Relaxed surfaces of GeCdIn2As4 (I-42m)

Miller indices refer to the conventional cell with roughly a = 6.0 Å, c = 11.9 Å. A slab's termination, or an adsorbate's site, needn't be the most stable one. Unless it was free, the lattice is the bulk crystal's, which may come from another functional.

A (110) slab (12 As, 3 Cd, 3 Ge and 6 In atoms), relaxed in r2SCAN+rVV10 with the first 8 atoms held:
24
Lattice="7.232 0 0 -2.2142 6.8847 0 0 0 25.157" pbc="T T F"
As 3.632 2.624 11.45
In 3.616 0 11.578
In -1.107 3.442 11.578
As -1.091 6.066 11.706
Ge 0 0 13.707
As 0.056 2.436 13.707
Cd 2.509 3.442 13.707
As 2.715 6.086 13.707
As -1.227 6.165 6.832
As 3.476 2.737 7.306
In 3.213 0.136 7.768
In 5.872 3.784 7.768
Cd -2.089 6.793 9.304
Ge 2.508 3.443 9.425
As 0.216 2.582 9.46
As 2.626 5.888 9.46
As -1.081 6.059 15.685
In -1.065 3.438 15.898
In 1.419 6.846 15.898
As 3.66 2.603 15.974
Cd 6.859 0.272 17.542
Ge 2.159 3.697 17.472
As 0.082 2.81 18.212
As 2.367 5.946 18.212

A (102) slab (20 As, 5 Cd, 5 Ge and 10 In atoms), relaxed in r2SCAN+rVV10:
40
Lattice="6.024 0 0 0 16.7864 0 0 0 22.9976" pbc="T T F"
As 1.347 4.316 6.864
As 1.58 8.631 7.011
As 1.582 12.428 7.174
As 1.22 16.723 7.169
Cd 2.62 2.149 7.603
In 2.664 6.344 7.733
In 2.728 14.714 7.831
Ge 2.727 10.466 7.913
As 4.722 1.996 9.238
In 0.217 4.176 9.232
Ge 0.115 0.014 9.316
Cd 0.194 8.351 9.335
As 4.564 10.444 9.422
In 0.089 12.57 9.397
As 4.596 6.257 9.496
As 4.731 14.795 9.453
In 3.142 2.084 11.332
As 1.497 0 11.36
As 1.699 4.277 11.46
Ge 3.189 6.231 11.499
As 1.699 8.186 11.537
Cd 3.045 14.625 11.499
As 1.497 12.463 11.638
In 3.142 10.379 11.666
As 4.596 6.206 13.501
As 4.731 14.455 13.545
As 4.564 2.019 13.575
In 0.089 16.679 13.601
Cd 0.194 4.112 13.663
Ge 0.115 12.449 13.682
In 0.217 8.287 13.765
As 4.722 10.467 13.76
Ge 2.727 1.997 15.084
In 2.728 14.535 15.166
In 2.664 6.119 15.265
Cd 2.62 10.314 15.395
As 1.582 0.035 15.823
As 1.22 12.527 15.829
As 1.58 3.831 15.987
As 1.347 8.147 16.134

A (103) slab (32 As, 8 Cd, 8 Ge and 16 In atoms), relaxed in r2SCAN+rVV10:
64
Lattice="6.024 0 0 0 21.5227 0 0 0 27.4664" pbc="T T F"
As 4.644 1.922 7.345
Ge 5.322 21.18 7.89
As 2.387 11.91 8.006
As 4.052 6.168 8.236
As 1.31 16.541 8.265
In 5.638 4.084 8.431
In 2.846 14.433 8.68
As 1.522 20.998 8.876
Cd 2.753 18.59 9.039
Cd 5.494 8.124 9.157
As 4.244 10.628 9.157
In 2.98 1.614 9.378
In 0.292 12.166 9.755
As 1.616 3.793 10.041
As 4.904 14.367 10.257
Ge 2.964 5.811 10.379
Ge 0.187 16.393 10.422
As 4.759 18.352 10.747
As 1.571 7.811 10.819
In 0.099 20.595 11.112
In 3.135 9.923 11.434
As 4.446 1.089 11.55
Cd 5.963 3.2 12.024
As 1.49 11.841 12.065
As 4.403 5.35 12.336
Cd 3.18 13.896 12.25
As 1.582 16.023 12.41
In 0.061 7.294 12.935
In 3.208 18.037 12.871
As 1.71 20.211 13.149
Ge 3.069 0.674 13.513
As 4.661 9.43 13.502
As 1.649 2.621 13.965
Ge 0.057 11.377 13.954
As 4.722 13.364 14.318
In 3.073 4.757 14.531
In 0.196 15.537 14.595
As 1.391 6.701 15.13
As 4.594 17.551 15.056
Cd 0.169 19.678 15.216
As 4.502 0.21 15.401
Cd 2.951 8.852 15.443
As 1.434 10.963 15.916
In 0.123 2.128 16.033
In 3.111 12.979 16.354
As 4.583 4.241 16.647
As 1.747 15.222 16.719
Ge 3.199 17.181 17.044
Ge 5.976 6.24 17.088
As 1.892 19.207 17.21
As 4.627 8.259 17.426
In 3.304 21.408 17.711
In 5.992 10.437 18.088
As 1.232 1.424 18.309
Cd 2.482 3.927 18.31
Cd 5.765 14.984 18.427
As 4.534 12.576 18.591
In 5.858 19.141 18.786
In 2.626 7.967 19.035
As 1.04 5.883 19.23
As 4.322 17.033 19.201
As 5.399 0.141 19.461
Ge 2.31 12.394 19.576
As 1.632 10.13 20.121

A (211) slab (16 As, 4 Cd, 4 Ge and 8 In atoms), relaxed in r2SCAN+rVV10 with the first 12 atoms held:
32
Lattice="7.232 0 0 -0.2946 11.171 0 0 0 24.4182" pbc="T T F"
In 1.107 2.37 10.471
As 5.846 3.078 10.902
Cd 6.937 9.547 11.128
As 4.484 10.477 11.511
In 5.83 5.552 11.784
As 3.338 6.358 11.978
Ge 4.723 1.558 12.44
As 2.421 2.297 12.745
In 3.321 8.735 13.097
As 0.829 9.443 13.527
Cd 2.214 4.74 13.753
As 6.993 5.67 14.137
As 4.717 0.607 7.323
As 3.13 7.748 8.044
Ge 6.259 10.49 7.96
In 5.69 7.852 8.363
As 2.031 4.054 8.629
Cd 4.303 2.77 8.785
In 3.233 10.184 9.137
As 1.115 0.021 9.335
Ge 2.353 6.174 9.747
As 0.059 7.033 10.19
In 1.171 0.679 14.581
As 5.822 1.595 14.65
Ge 7.003 7.965 15.077
In 5.261 4.117 15.311
As 4.72 8.709 15.372
Cd 4.185 0 15.969
As 2.991 4.496 16.38
In 3.008 7.064 16.417
As 1.536 11.009 17.042
As 0.959 8.566 17.176
